Relaxed point defects in TaAlO4 (C2/m)

Each is one defect in a periodic cell, named by the atoms that it adds and removes. Nearby atoms may have rearranged, and its site needn't be the most stable one. Unless it was free, the lattice is the bulk crystal's, which may come from another functional.

Al in place of one O atom (Al17O63Ta16, charge +5), loosely relaxed in r2SCAN:
96
Lattice="1.9684 7.557 -6.1492 1.9684 -7.557 -6.1492 -10.1626 0 -6.1621" pbc="T T T"
Al -4.473 0 -16.697
O -6.211 0 -16.118
Al -3.832 -2.104 -14.223
O 0.226 0 -14.244
Al -3.831 2.104 -14.221
Ta -6.4 -3.756 -13.989
O -5.672 -1.76 -14.025
O -5.668 1.756 -14.026
Ta -6.399 3.754 -13.991
Ta -6.54 -0.002 -13.91
O -3.478 -1.362 -12.48
O 2.289 0 -12.491
O -3.476 1.364 -12.478
Al -2.106 0.004 -12.287
O -6.565 -3.766 -12.188
O -0.816 -1.386 -12.235
O -0.814 1.389 -12.234
O -6.565 3.762 -12.188
O -6.665 -0.001 -12.123
Ta -3.935 -5.692 -10.708
Ta 2.135 0 -10.696
Ta -3.936 5.69 -10.707
O -4.47 -3.776 -10.632
Ta -4.02 -1.888 -10.613
O 1.533 -1.863 -10.601
Ta -4.02 1.888 -10.611
O 1.534 1.864 -10.602
O -4.475 3.774 -10.63
O -4.511 0 -10.456
Al -6.442 -3.784 -10.392
Al -0.357 -1.862 -10.354
Al -0.356 1.864 -10.356
Al -6.442 3.78 -10.392
Al -6.469 -0.002 -10.34
O 0.003 -3.743 -10.171
O 0.002 3.742 -10.171
O -8.217 -3.885 -10.05
O -6.063 -1.911 -10.137
O -2.204 -1.84 -10.112
O -8.263 -0.001 -10.081
O 0.013 0.001 -10.092
O -2.204 1.836 -10.113
O -6.064 1.908 -10.135
O -6.011 -5.746 -10.013
O -2.157 -5.653 -10.031
O -8.216 3.884 -10.049
O -6.013 5.749 -10.01
O -2.157 5.654 -10.03
O -4.114 -1.9 -8.504
O -4.113 1.902 -8.504
O -4.058 -5.725 -8.438
O -0.206 -5.628 -8.379
O 1.982 -3.672 -8.433
O -0.289 -1.9 -8.377
O -6.314 -0.001 -8.401
O 1.904 0 -8.403
O -0.287 1.9 -8.376
O 1.982 3.672 -8.434
O -0.205 5.63 -8.381
O -4.057 5.711 -8.439
O -6.241 -3.743 -8.328
O -6.242 3.742 -8.326
Al 0.175 -3.74 -8.14
Al -5.941 -1.856 -8.144
Al 0.081 0.002 -8.146
Al -5.942 1.855 -8.144
Al 0.173 3.742 -8.139
O -7.9 -1.924 -8.014
O -1.86 0 -8.017
O -7.9 1.921 -8.012
Ta -2.224 -5.669 -7.89
O -1.853 -3.801 -7.866
Ta -8.404 -0.001 -7.906
O -1.844 3.802 -7.867
Ta -2.225 5.672 -7.889
Ta -2.326 -1.877 -7.786
Ta -2.324 1.878 -7.787
O 0.239 0 -6.357
O 0.319 -3.779 -6.34
O -5.732 -1.843 -6.347
O -5.731 1.839 -6.348
O 0.321 3.782 -6.339
O -8.6 -0.004 -6.105
O -2.527 -1.855 -6.007
O -2.526 1.858 -6.008
Ta 0.11 0 -4.558
Ta 0.146 -3.792 -4.546
Ta 0.146 3.792 -4.545
O -0.361 -1.915 -4.356
O -6.449 -0.001 -4.383
O -0.361 1.915 -4.357
Al -2.29 -1.898 -4.216
Al -2.289 1.899 -4.216
O -1.937 0.001 -3.982
O -0.019 0.001 -2.31
Al -1.789 -0.001 -2.016

Al in place of one O atom (Al17O63Ta16, charge -1), loosely relaxed in r2SCAN:
96
Lattice="1.9684 7.557 -6.1492 1.9684 -7.557 -6.1492 -10.1626 0 -6.1621" pbc="T T T"
Al -4.436 0.139 -16.617
O -6.21 0.261 -16.167
O -4.302 0.033 -14.508
Al -3.978 -1.859 -14.3
Al -3.935 1.903 -14.264
O -5.889 -1.893 -14.184
O 0.155 0.005 -14.169
Ta -6.369 0.009 -13.956
O -5.896 1.952 -14.002
Ta -6.403 3.842 -13.983
Ta -6.384 -3.846 -13.933
O -3.785 -1.865 -12.491
O 2.181 0.058 -12.497
O -3.751 1.898 -12.454
O -0.541 -1.879 -12.172
O -6.56 -3.698 -12.124
O -6.495 -0.017 -12.143
O -0.477 1.892 -12.147
O -6.654 3.984 -12.083
Al -7.652 5.69 -11.91
Ta -3.939 -1.879 -10.688
Ta 2.173 -0.087 -10.686
Ta -3.949 5.67 -10.67
Ta -3.897 -5.651 -10.646
Ta -3.919 1.879 -10.649
O -4.403 -3.769 -10.492
O -4.417 0.004 -10.467
O 1.644 1.875 -10.495
O -4.462 3.775 -10.483
O 1.452 -1.872 -10.438
Al -6.386 -3.756 -10.335
Al -0.37 -1.883 -10.344
Al -6.404 -0.005 -10.313
Al -0.288 1.867 -10.339
Al -6.372 3.681 -10.253
O -2.112 -5.655 -10.051
O -5.996 -5.62 -10.124
O 0.042 -3.764 -10.105
O -5.984 -1.882 -10.121
O -2.159 -1.875 -10.059
O -8.199 0.024 -10.088
O 0.034 0.013 -10.102
O -6.004 1.857 -10.094
O -2.13 1.894 -10.065
O 0.044 3.781 -10.121
O -6.099 5.654 -10.144
O -2.153 5.683 -10.093
O -8.212 -3.786 -10.031
O -8.159 3.526 -9.962
O -4.117 5.686 -8.45
O -4.071 -5.673 -8.408
O -0.204 -5.645 -8.35
O -6.244 -3.786 -8.364
O 1.995 -3.729 -8.408
O -4.069 -1.882 -8.4
O 2.001 -0.036 -8.407
O -4.08 1.875 -8.401
O -0.212 1.894 -8.364
O 1.96 3.737 -8.421
O -0.222 5.675 -8.364
O -0.232 -1.878 -8.333
O -6.281 -0.009 -8.316
O -6.258 3.748 -8.324
Al -5.872 -1.88 -8.151
Al 0.14 3.771 -8.155
Al 0.181 -3.755 -8.143
O -7.736 -1.917 -8.14
Al 0.176 0.001 -8.136
Al -5.924 1.826 -8.072
O -1.8 -3.766 -7.979
O -1.797 0.011 -7.987
O -1.823 3.793 -8.023
Ta -2.273 -5.655 -7.797
Ta -2.279 -1.876 -7.786
Ta -2.286 1.894 -7.795
Ta -2.313 5.68 -7.82
O -7.867 1.834 -7.728
Ta -8.445 -0.153 -7.609
O 0.24 3.742 -6.352
O 0.313 -3.767 -6.323
O -5.781 -1.904 -6.327
O 0.313 0.019 -6.322
O -5.652 1.891 -6.287
O -2.438 -1.866 -5.983
O -2.434 1.903 -5.994
Ta 0.152 -3.791 -4.516
Ta 0.195 0.055 -4.505
Ta 0.252 3.915 -4.537
O -6.438 0.006 -4.377
O -0.328 -1.874 -4.311
O -0.299 1.937 -4.337
Al -2.264 -1.864 -4.18
Al -2.23 1.937 -4.186
O -1.911 0.029 -3.944
O 0.019 0.065 -2.214
Al -1.818 0.031 -2.002

Al in place of one O atom (Al17O63Ta16, charge -3), loosely relaxed in r2SCAN:
96
Lattice="1.9684 7.557 -6.1492 1.9684 -7.557 -6.1492 -10.1626 0 -6.1621" pbc="T T T"
Al -4.436 0.12 -16.705
O -6.19 0.247 -16.184
O -4.295 0.03 -14.466
Al -3.963 -1.85 -14.299
Al -3.936 1.895 -14.264
O -5.878 -1.898 -14.182
O 0.151 0.008 -14.193
O -5.882 1.928 -13.988
Ta -6.412 3.84 -14.02
Ta -6.37 -3.83 -13.934
Ta -6.345 0.02 -13.949
O -3.777 -1.879 -12.492
O 2.155 0.054 -12.5
O -3.735 1.908 -12.458
O -0.543 -1.874 -12.157
O -6.565 -3.712 -12.114
O -6.516 -0.04 -12.125
O -0.484 1.887 -12.142
O -6.677 4.01 -12.066
Al -7.702 5.654 -12.002
Ta -3.96 -1.88 -10.682
Ta 2.192 -0.107 -10.68
Ta -3.953 5.67 -10.657
Ta -3.916 -5.651 -10.645
Ta -3.933 1.882 -10.65
O -4.416 -3.769 -10.477
O -4.423 0.005 -10.462
O 1.648 1.86 -10.503
O -4.463 3.775 -10.478
O 1.441 -1.875 -10.422
Al -6.389 -3.761 -10.325
Al -0.382 -1.876 -10.342
Al -6.405 -0.005 -10.305
Al -0.291 1.853 -10.342
Al -6.377 3.702 -10.271
O -6.004 -5.633 -10.121
O -2.119 -5.648 -10.052
O 0.032 -3.765 -10.104
O -6.002 -1.882 -10.104
O -2.166 -1.875 -10.052
O -8.203 0.01 -10.066
O 0.027 0.009 -10.096
O -6.013 1.864 -10.1
O -2.133 1.886 -10.06
O 0.037 3.775 -10.131
O -6.072 5.668 -10.109
O -2.147 5.676 -10.073
O -8.223 -3.773 -10.037
O -8.165 3.535 -9.96
O -4.069 -5.669 -8.411
O -0.198 -5.643 -8.359
O -6.244 -3.789 -8.374
O 1.993 -3.72 -8.413
O -4.065 -1.881 -8.406
O 2.008 -0.032 -8.422
O -4.077 1.881 -8.406
O -0.202 1.891 -8.365
O 1.94 3.723 -8.44
O -4.099 5.683 -8.437
O -0.208 5.675 -8.368
O -0.226 -1.877 -8.333
O -6.26 0.002 -8.318
O -6.252 3.749 -8.329
Al 0.181 -3.755 -8.152
Al 0.137 3.769 -8.159
Al -5.863 -1.872 -8.124
Al 0.19 0.002 -8.13
Al -5.923 1.836 -8.077
O -1.8 -3.765 -7.995
O -7.706 -1.903 -8.016
O -1.792 0.01 -7.991
O -1.816 3.789 -8.036
Ta -2.263 -5.656 -7.801
Ta -2.269 -1.877 -7.791
O -7.861 1.847 -7.761
Ta -2.275 1.894 -7.801
Ta -2.29 5.681 -7.813
Ta -8.447 -0.132 -7.585
O 0.236 3.751 -6.356
O 0.304 -3.769 -6.336
O -5.706 -1.903 -6.315
O 0.319 0.018 -6.315
O -5.653 1.904 -6.296
O -2.447 -1.87 -5.979
O -2.448 1.905 -5.992
Ta 0.14 -3.801 -4.524
Ta 0.19 0.052 -4.485
Ta 0.249 3.918 -4.528
O -6.424 0.008 -4.37
O -0.307 1.94 -4.351
O -0.338 -1.871 -4.311
Al -2.272 -1.866 -4.185
Al -2.242 1.939 -4.193
O -1.922 0.03 -3.952
O 0 0.09 -2.242
Al -1.813 0.032 -2.005

Al in place of one O atom (Al17O63Ta16, charge +2, atomic moments summing to 0.8 μB), loosely relaxed in r2SCAN:
96
Lattice="1.9684 7.557 -6.1492 1.9684 -7.557 -6.1492 -10.1626 0 -6.1621" pbc="T T T"
Al -4.501 -0.001 -16.55
O -6.259 -0.001 -16.214
Al -2.166 -0.001 -14.82
O -4.053 -0.001 -14.548
Al -3.978 -2.004 -14.293
Al -3.977 2.003 -14.293
O -5.852 -1.867 -14.183
O -0.401 -0.001 -14.177
O -5.852 1.865 -14.183
Ta -6.391 -3.788 -13.991
Ta -6.428 -0.001 -13.979
Ta -6.391 3.787 -13.991
O -3.774 -1.926 -12.5
O 2.155 -0.001 -12.505
O -3.774 1.925 -12.5
O -6.515 -3.78 -12.187
O -6.545 -0.001 -12.186
O -6.515 3.778 -12.187
O -0.424 -1.952 -12.097
O -0.424 1.95 -12.096
Ta -3.92 -5.628 -10.738
Ta -3.917 -1.884 -10.688
Ta 2.089 -0.001 -10.687
Ta -3.917 1.882 -10.688
Ta -3.92 5.626 -10.738
O -4.437 -3.785 -10.495
O 1.649 -1.894 -10.457
O -4.43 -0.001 -10.541
O 1.649 1.892 -10.457
O -4.437 3.783 -10.494
Al -6.392 -3.752 -10.389
Al -6.386 -0.001 -10.385
Al -6.392 3.75 -10.389
Al -0.313 -1.9 -10.299
Al -0.313 1.898 -10.299
O -5.986 -5.727 -10.161
O -6.012 -1.887 -10.157
O -6.011 1.885 -10.157
O -5.986 5.725 -10.161
O -2.165 -5.665 -10.071
O -8.205 -3.79 -10.092
O 0.051 -3.798 -10.08
O -2.138 -1.867 -10.08
O -8.203 -0.001 -10.097
O 0.066 -0.001 -10.118
O -2.138 1.865 -10.079
O -8.205 3.789 -10.092
O 0.051 3.796 -10.079
O -2.165 5.663 -10.071
O -4.128 -5.743 -8.427
O -6.261 -3.759 -8.408
O 1.985 -3.786 -8.403
O -4.084 -1.89 -8.438
O -0.19 -1.87 -8.359
O -6.263 -0.001 -8.427
O 1.975 -0.001 -8.385
O -4.084 1.888 -8.438
O -0.191 1.868 -8.359
O -6.261 3.757 -8.407
O 1.985 3.784 -8.403
O -4.128 5.741 -8.427
O -0.24 -5.733 -8.33
O -0.24 5.732 -8.33
Al -5.895 -1.869 -8.192
Al -5.895 1.867 -8.192
Al 0.172 -3.738 -8.135
Al 0.15 -0.001 -8.13
Al 0.172 3.736 -8.135
O -1.761 -3.721 -8.035
O -7.848 -1.898 -8.033
O -1.783 -0.001 -8.007
O -7.848 1.896 -8.033
O -1.761 3.72 -8.034
Ta -2.301 -1.871 -7.803
Ta -8.3 -0.001 -7.841
Ta -2.301 1.869 -7.803
Ta -2.213 -5.595 -7.731
Ta -2.213 5.593 -7.732
O -5.772 -1.764 -6.375
O -5.772 1.761 -6.374
O 0.297 -3.786 -6.332
O 0.307 -0.001 -6.329
O 0.297 3.785 -6.332
O -2.454 -1.882 -5.997
O -8.394 -0.002 -6.021
O -2.454 1.88 -5.997
Ta 0.156 -3.773 -4.529
Ta 0.169 -0.001 -4.534
Ta 0.156 3.77 -4.529
O -0.347 -1.883 -4.326
O -0.347 1.881 -4.326
Al -2.303 -1.882 -4.196
Al -2.303 1.88 -4.195
O -1.932 -0.001 -3.93
O 0.068 -0.001 -2.244
Al -1.693 -0.001 -2.003

Al in place of one O atom (Al17O63Ta16, charge +4, atomic moments summing to 0.4 μB), loosely relaxed in r2SCAN:
96
Lattice="1.9684 7.557 -6.1492 1.9684 -7.557 -6.1492 -10.1626 0 -6.1621" pbc="T T T"
Al -4.468 -0.001 -16.621
O -6.237 -0.001 -16.186
Al -3.894 -2.015 -14.259
O 0.209 0 -14.253
Al -3.894 2.014 -14.259
Ta -6.41 -3.77 -13.979
O -5.743 -1.849 -14.033
O -5.743 1.849 -14.034
Ta -6.41 3.77 -13.979
Ta -6.426 0 -13.939
O -3.487 -1.376 -12.46
O 2.268 0 -12.5
O -3.487 1.376 -12.46
Al -2.146 0 -12.336
O -6.581 -3.793 -12.178
O -0.835 -1.382 -12.24
O -0.835 1.382 -12.24
O -6.581 3.792 -12.178
O -6.564 0 -12.139
Ta -3.95 -5.689 -10.711
Ta 2.121 0 -10.696
Ta -3.95 5.688 -10.711
O -4.454 -3.767 -10.641
Ta -4.009 -1.888 -10.608
O 1.521 -1.871 -10.611
Ta -4.009 1.887 -10.607
O 1.521 1.87 -10.612
O -4.455 3.767 -10.64
Al -6.441 -3.791 -10.383
Al -0.361 -1.86 -10.353
O -4.488 0 -10.422
Al -0.361 1.86 -10.353
Al -6.441 3.79 -10.383
Al -6.452 0 -10.346
O -0.007 -3.747 -10.17
O -0.007 3.746 -10.17
O -6.018 -5.702 -10.066
O -8.227 -3.852 -10.055
O -6.052 -1.914 -10.134
O -2.195 -1.857 -10.088
O -8.249 0 -10.089
O 0.007 0 -10.083
O -6.052 1.913 -10.134
O -2.195 1.856 -10.088
O -8.226 3.852 -10.055
O -6.018 5.701 -10.066
O -2.166 -5.65 -10.031
O -2.166 5.65 -10.031
O -4.105 -1.906 -8.488
O -4.105 1.906 -8.488
O -4.077 -5.715 -8.438
O -0.216 -5.634 -8.381
O 1.97 -3.701 -8.44
O -0.271 -1.902 -8.369
O -6.303 0 -8.401
O 1.965 0 -8.431
O -0.271 1.901 -8.369
O 1.97 3.701 -8.44
O -0.215 5.634 -8.381
O -4.077 5.713 -8.438
O -6.243 -3.763 -8.331
O -6.243 3.763 -8.331
Al 0.169 -3.747 -8.136
Al -5.936 -1.871 -8.147
Al 0.138 0 -8.142
Al -5.936 1.87 -8.146
Al 0.169 3.747 -8.136
O -7.879 -1.91 -8.014
O -1.834 0 -8.003
O -7.879 1.909 -8.013
Ta -2.248 -5.67 -7.896
O -1.845 -3.803 -7.858
Ta -8.385 0 -7.873
O -1.844 3.803 -7.859
Ta -2.248 5.67 -7.896
Ta -2.314 -1.872 -7.786
Ta -2.314 1.873 -7.786
O 0.274 0 -6.35
O 0.32 -3.777 -6.337
O -5.731 -1.835 -6.35
O -5.73 1.834 -6.349
O 0.32 3.777 -6.336
O -8.547 -0.001 -6.068
O -2.522 -1.853 -6.003
O -2.522 1.853 -6.003
Ta 0.124 0 -4.551
Ta 0.141 -3.789 -4.541
Ta 0.141 3.788 -4.54
O -0.368 -1.909 -4.358
O -6.444 -0.001 -4.355
O -0.367 1.909 -4.358
Al -2.296 -1.897 -4.211
Al -2.295 1.897 -4.211
O -1.936 0 -3.976
O -0.006 0 -2.297
Al -1.79 0 -2.017

Al in place of one O atom (Al17O63Ta16, charge -2, atomic moments summing to 0.8 μB), loosely relaxed in r2SCAN:
96
Lattice="1.9684 7.557 -6.1492 1.9684 -7.557 -6.1492 -10.1626 0 -6.1621" pbc="T T T"
Al -4.432 0.143 -16.655
O -6.196 0.25 -16.184
O -4.289 0.03 -14.51
Al -3.979 -1.857 -14.307
Al -3.944 1.905 -14.264
O -5.875 -1.893 -14.189
O 0.145 0.006 -14.174
O -5.871 1.913 -13.985
Ta -6.42 3.842 -14.02
Ta -6.375 -3.834 -13.936
Ta -6.355 0.021 -13.947
O -3.779 -1.868 -12.493
O 2.149 0.057 -12.496
O -3.732 1.903 -12.453
O -0.542 -1.877 -12.17
O -6.551 -3.702 -12.12
O -6.504 -0.048 -12.128
O -0.482 1.886 -12.148
O -6.666 4.009 -12.053
Al -7.615 5.654 -11.93
Ta -3.946 -1.88 -10.69
Ta 2.189 -0.102 -10.685
Ta -3.916 1.88 -10.652
Ta -3.95 5.67 -10.666
Ta -3.9 -5.652 -10.649
O -4.403 -3.77 -10.496
O -4.412 0.004 -10.474
O 1.643 1.869 -10.499
O -4.453 3.774 -10.482
O 1.441 -1.874 -10.431
Al -6.39 -3.758 -10.331
Al -0.376 -1.881 -10.342
Al -6.406 -0.006 -10.306
Al -0.283 1.857 -10.339
Al -6.374 3.679 -10.267
O -2.113 -5.652 -10.052
O -5.994 -5.623 -10.127
O -8.222 -3.782 -10.052
O 0.024 -3.764 -10.103
O -5.989 -1.883 -10.111
O -2.164 -1.874 -10.057
O -8.199 0.022 -10.079
O 0.025 0.009 -10.095
O -5.999 1.857 -10.102
O -2.127 1.887 -10.062
O 0.028 3.778 -10.126
O -6.089 5.661 -10.138
O -2.152 5.681 -10.081
O -8.162 3.529 -9.957
O -4.075 -5.668 -8.411
O -0.211 -5.645 -8.351
O -6.241 -3.784 -8.377
O 1.992 -3.723 -8.414
O -4.07 -1.885 -8.404
O 2.004 -0.03 -8.418
O -4.078 1.878 -8.405
O -0.215 1.893 -8.362
O 1.936 3.732 -8.441
O -4.112 5.685 -8.445
O -0.228 5.674 -8.363
O -0.236 -1.878 -8.331
O -6.245 -0.002 -8.324
O -6.244 3.752 -8.334
Al 0.182 -3.755 -8.151
Al 0.134 3.77 -8.156
Al -5.875 -1.872 -8.134
Al 0.186 0.001 -8.127
Al -5.927 1.828 -8.077
O -1.807 -3.766 -7.98
O -7.719 -1.894 -8.028
O -1.799 0.01 -7.979
O -1.83 3.792 -8.025
Ta -2.276 -5.656 -7.799
Ta -2.282 -1.876 -7.786
O -7.846 1.856 -7.753
Ta -2.286 1.893 -7.797
Ta -2.311 5.681 -7.819
Ta -8.45 -0.13 -7.581
O 0.217 3.739 -6.354
O 0.298 -3.769 -6.335
O -5.726 -1.905 -6.314
O 0.31 0.018 -6.313
O -5.644 1.895 -6.291
O -2.448 -1.868 -5.983
O -2.444 1.906 -5.996
Ta 0.141 -3.797 -4.526
Ta 0.193 0.055 -4.488
Ta 0.255 3.922 -4.539
O -6.425 0.009 -4.38
O -0.34 -1.874 -4.31
O -0.306 1.935 -4.339
Al -2.266 -1.864 -4.18
Al -2.229 1.94 -4.188
O -1.927 0.03 -3.945
O -0.002 0.074 -2.228
Al -1.814 0.03 -2

Al in place of one Ta atom (Al17O64Ta15, charge -1, atomic moments summing to 0.8 μB), loosely relaxed in r2SCAN:
96
Lattice="1.9684 7.557 -6.1492 1.9684 -7.557 -6.1492 -10.1626 0 -6.1621" pbc="T T T"
Al -4.413 0 -16.468
O -6.208 0 -16.188
O -4.286 0 -14.531
Al -3.981 -1.83 -14.27
Al -3.98 1.83 -14.27
Al -6.343 0 -14.152
O -5.928 -1.831 -14.093
O 0.177 0 -14.112
O -5.928 1.831 -14.091
Ta -6.384 -3.703 -13.951
Ta -6.383 3.703 -13.951
O -3.772 -1.893 -12.463
O -3.771 1.894 -12.463
O 2.289 0.001 -12.416
O -6.421 0 -12.277
O -6.532 -3.791 -12.143
O -0.491 -1.892 -12.134
O -0.491 1.892 -12.134
O -6.531 3.791 -12.143
Ta -3.943 -5.667 -10.661
Ta -3.929 -1.893 -10.663
Ta -3.929 1.893 -10.663
Ta -3.943 5.666 -10.661
Ta 2.154 0 -10.572
O -4.433 -3.776 -10.469
O 1.613 -1.899 -10.488
O -4.422 0 -10.472
O 1.613 1.899 -10.488
O -4.433 3.776 -10.468
Al -6.376 0 -10.391
Al -6.391 -3.796 -10.338
Al -0.318 -1.88 -10.321
Al -0.318 1.88 -10.321
Al -6.391 3.796 -10.338
O -6.026 -1.882 -10.152
O -6.025 1.882 -10.152
O -6.014 -5.67 -10.121
O -2.147 -5.67 -10.053
O -8.214 -3.796 -10.072
O 0.038 -3.784 -10.095
O -8.193 0 -10.115
O 0.042 0 -10.088
O -8.214 3.795 -10.072
O 0.038 3.784 -10.095
O -6.015 5.67 -10.121
O -2.148 5.671 -10.053
O -2.141 -1.887 -10.05
O -2.141 1.887 -10.05
O -4.095 -5.676 -8.397
O -6.281 -3.795 -8.375
O 1.98 -3.774 -8.396
O -4.091 -1.889 -8.399
O -6.27 0 -8.366
O 2.047 0 -8.439
O -4.091 1.889 -8.399
O -6.281 3.795 -8.374
O 1.981 3.774 -8.396
O -4.095 5.676 -8.397
O -0.211 -5.668 -8.338
O -0.207 -1.892 -8.346
O -0.207 1.892 -8.346
O -0.211 5.668 -8.338
Al 0.161 -3.775 -8.12
Al -5.924 -1.893 -8.134
Al 0.274 0 -8.124
Al -5.924 1.894 -8.134
Al 0.161 3.776 -8.12
O -1.799 -3.777 -7.975
O -7.856 -1.903 -8.002
O -1.792 0 -7.977
O -7.856 1.903 -8.002
O -1.799 3.777 -7.975
Ta -2.303 -5.667 -7.789
Ta -2.288 -1.877 -7.791
Ta -8.335 0 -7.801
Ta -2.288 1.878 -7.791
Ta -2.303 5.668 -7.789
O 0.303 -3.766 -6.311
O -5.761 -1.898 -6.32
O 0.304 0 -6.31
O -5.761 1.898 -6.32
O 0.303 3.766 -6.31
O -2.438 -1.881 -5.982
O -8.474 -0.001 -5.997
O -2.438 1.881 -5.983
Ta 0.155 -3.784 -4.503
Ta 0.158 0 -4.506
Ta 0.155 3.783 -4.503
O -0.342 -1.887 -4.315
O -6.385 0 -4.336
O -0.342 1.887 -4.315
Al -2.292 -1.882 -4.165
Al -2.292 1.882 -4.165
O -1.924 0 -3.934
O 0.029 0 -2.246
Al -1.794 0 -1.925

Ta in place of one O atom (Al16O63Ta17, charge +1), loosely relaxed in r2SCAN:
96
Lattice="1.9684 7.557 -6.1492 1.9684 -7.557 -6.1492 -10.1626 0 -6.1621" pbc="T T T"
Al -4.498 0.001 -16.523
O -6.254 0 -16.174
Ta -1.987 0 -14.763
O -4.066 0.001 -14.511
Al -3.971 -2.055 -14.273
Al -3.97 2.056 -14.272
O -5.856 -1.87 -14.15
O 0.008 -0.001 -14.128
O -5.855 1.871 -14.15
Ta -6.412 -3.787 -13.964
Ta -6.421 0.001 -13.95
Ta -6.411 3.788 -13.963
O -3.787 -1.875 -12.482
O 2.22 0 -12.482
O -3.784 1.876 -12.482
O -6.567 -3.762 -12.163
O -6.563 0 -12.158
O -6.566 3.763 -12.163
O -0.455 -1.909 -12.129
O -0.455 1.907 -12.129
Ta -3.948 -1.875 -10.666
Ta 2.105 -0.001 -10.673
Ta -3.948 1.875 -10.666
Ta -3.894 -5.596 -10.645
Ta -3.894 5.598 -10.646
O -4.497 -3.735 -10.494
O 1.646 -1.886 -10.474
O -4.464 0 -10.498
O 1.646 1.885 -10.474
O -4.495 3.736 -10.494
Al -6.408 -3.731 -10.365
Al -6.407 3.732 -10.364
Al -0.329 -1.889 -10.325
Al -6.412 0 -10.345
Al -0.329 1.888 -10.325
O -6.009 -5.709 -10.11
O -2.107 -5.575 -10.068
O -8.214 -3.792 -10.067
O 0.057 -3.773 -10.104
O -6.048 -1.867 -10.119
O -2.156 -1.866 -10.069
O -8.227 0 -10.07
O 0.066 -0.001 -10.123
O -6.047 1.868 -10.118
O -2.155 1.865 -10.069
O -8.214 3.793 -10.068
O 0.057 3.771 -10.104
O -2.107 5.572 -10.068
O -6.008 5.71 -10.11
O -4.128 -5.406 -8.377
O 1.974 -3.759 -8.408
O -6.305 -3.72 -8.358
O -4.104 -1.87 -8.398
O -0.191 -1.861 -8.37
O -6.304 0.001 -8.385
O 1.98 0 -8.369
O -4.104 1.871 -8.398
O -0.191 1.861 -8.37
O -6.305 3.721 -8.358
O 1.975 3.758 -8.407
O -4.128 5.407 -8.375
O -0.193 -5.674 -8.338
O -0.193 5.673 -8.338
Al 0.168 -3.73 -8.132
Al -5.919 -1.847 -8.116
Al 0.151 0 -8.127
Al -5.919 1.848 -8.115
Al 0.168 3.73 -8.132
O -1.751 -3.701 -8.011
O -7.899 -1.89 -7.995
O -1.782 0 -8.01
O -7.899 1.891 -7.995
O -1.751 3.7 -8.01
Ta -2.207 -5.592 -7.778
Ta -2.309 -1.863 -7.797
Ta -8.352 0.001 -7.807
Ta -2.309 1.862 -7.797
Ta -2.207 5.591 -7.778
O 0.313 -3.773 -6.325
O -5.823 -1.716 -6.304
O 0.3 0 -6.318
O -5.823 1.717 -6.304
O 0.314 3.772 -6.325
O -2.429 -1.865 -5.99
O -8.459 0 -5.99
O -2.428 1.863 -5.99
Ta 0.157 -3.782 -4.524
Ta 0.155 -0.001 -4.52
Ta 0.158 3.78 -4.524
O -0.338 -1.89 -4.318
O -0.338 1.889 -4.317
Al -2.268 -1.904 -4.189
Al -2.268 1.903 -4.189
O -1.938 -0.001 -3.922
O 0.026 -0.001 -2.236
Al -1.76 0 -1.99

Ta in place of one O atom (Al16O63Ta17, charge +3), loosely relaxed in r2SCAN:
96
Lattice="1.9684 7.557 -6.1492 1.9684 -7.557 -6.1492 -10.1626 0 -6.1621" pbc="T T T"
Al -4.424 0 -16.516
O -6.206 -0.001 -16.172
Al -4.019 -2.1 -14.384
Al -4.018 2.099 -14.38
O -5.833 -1.889 -14.118
O -0.421 -0.001 -14.125
O -5.833 1.887 -14.12
Ta -6.438 -3.811 -13.992
Ta -6.41 -0.001 -13.958
Ta -6.439 3.81 -13.992
Ta -2.586 -0.002 -13.749
O -3.579 -1.428 -12.545
O 2.175 -0.001 -12.473
O -3.581 1.433 -12.546
O -6.594 -3.769 -12.195
O -6.534 -0.001 -12.163
O -6.595 3.766 -12.195
O -0.435 -1.966 -12.103
O -0.434 1.964 -12.103
Ta -3.95 -5.648 -10.706
O -4.409 -3.734 -10.69
Ta -3.918 -1.85 -10.673
Ta 2.126 -0.001 -10.659
Ta -3.918 1.847 -10.673
O -4.41 3.731 -10.691
Ta -3.951 5.645 -10.706
Al -6.441 -3.712 -10.419
O 1.645 -1.892 -10.441
Al -6.426 -0.001 -10.363
O -4.466 -0.001 -10.44
O 1.645 1.89 -10.441
Al -6.441 3.709 -10.42
Al -0.306 -1.899 -10.299
Al -0.306 1.897 -10.299
O -6.023 -1.888 -10.16
O -6.023 1.887 -10.159
O -6.034 -5.628 -10.14
O -2.194 -5.643 -10.05
O -8.236 -3.766 -10.064
O 0.024 -3.799 -10.072
O -2.148 -1.86 -10.09
O -8.23 -0.001 -10.074
O 0.073 -0.001 -10.111
O -2.148 1.858 -10.09
O -8.236 3.764 -10.064
O 0.024 3.797 -10.072
O -6.034 5.626 -10.141
O -2.194 5.642 -10.051
O -4.091 -1.895 -8.494
O -4.091 1.894 -8.494
O -4.158 -5.508 -8.407
O 1.943 -3.807 -8.4
O -6.278 -3.703 -8.364
O -0.223 -1.874 -8.352
O -6.283 -0.001 -8.412
O 1.984 -0.001 -8.375
O -0.223 1.873 -8.352
O -6.279 3.701 -8.364
O 1.943 3.805 -8.401
O -4.158 5.504 -8.408
O -0.305 -5.752 -8.314
O -0.305 5.75 -8.314
Al -5.906 -1.848 -8.164
Al -5.906 1.846 -8.163
Al 0.132 -3.758 -8.124
Al 0.148 -0.001 -8.121
Al 0.132 3.757 -8.124
O -1.798 -3.733 -8.011
O -7.866 -1.886 -8
O -1.801 -0.001 -8.002
O -7.866 1.884 -7.999
O -1.797 3.732 -8.01
Ta -2.3 -5.606 -7.755
Ta -2.308 -1.87 -7.789
Ta -8.339 -0.001 -7.808
Ta -2.308 1.87 -7.789
Ta -2.301 5.605 -7.755
O 0.273 -3.783 -6.324
O -5.751 -1.745 -6.341
O 0.293 -0.001 -6.321
O -5.751 1.743 -6.341
O 0.274 3.783 -6.324
O -2.5 -1.876 -5.995
O -8.396 -0.001 -5.99
O -2.5 1.874 -5.995
Ta 0.126 -3.766 -4.525
Ta 0.144 -0.001 -4.527
Ta 0.127 3.764 -4.525
O -0.384 -1.879 -4.323
O -0.384 1.878 -4.323
Al -2.333 -1.876 -4.186
Al -2.333 1.874 -4.185
O -6.391 -0.001 -3.98
O -1.959 -0.001 -3.921
O 0.037 -0.001 -2.226
Al -1.717 -0.001 -1.977
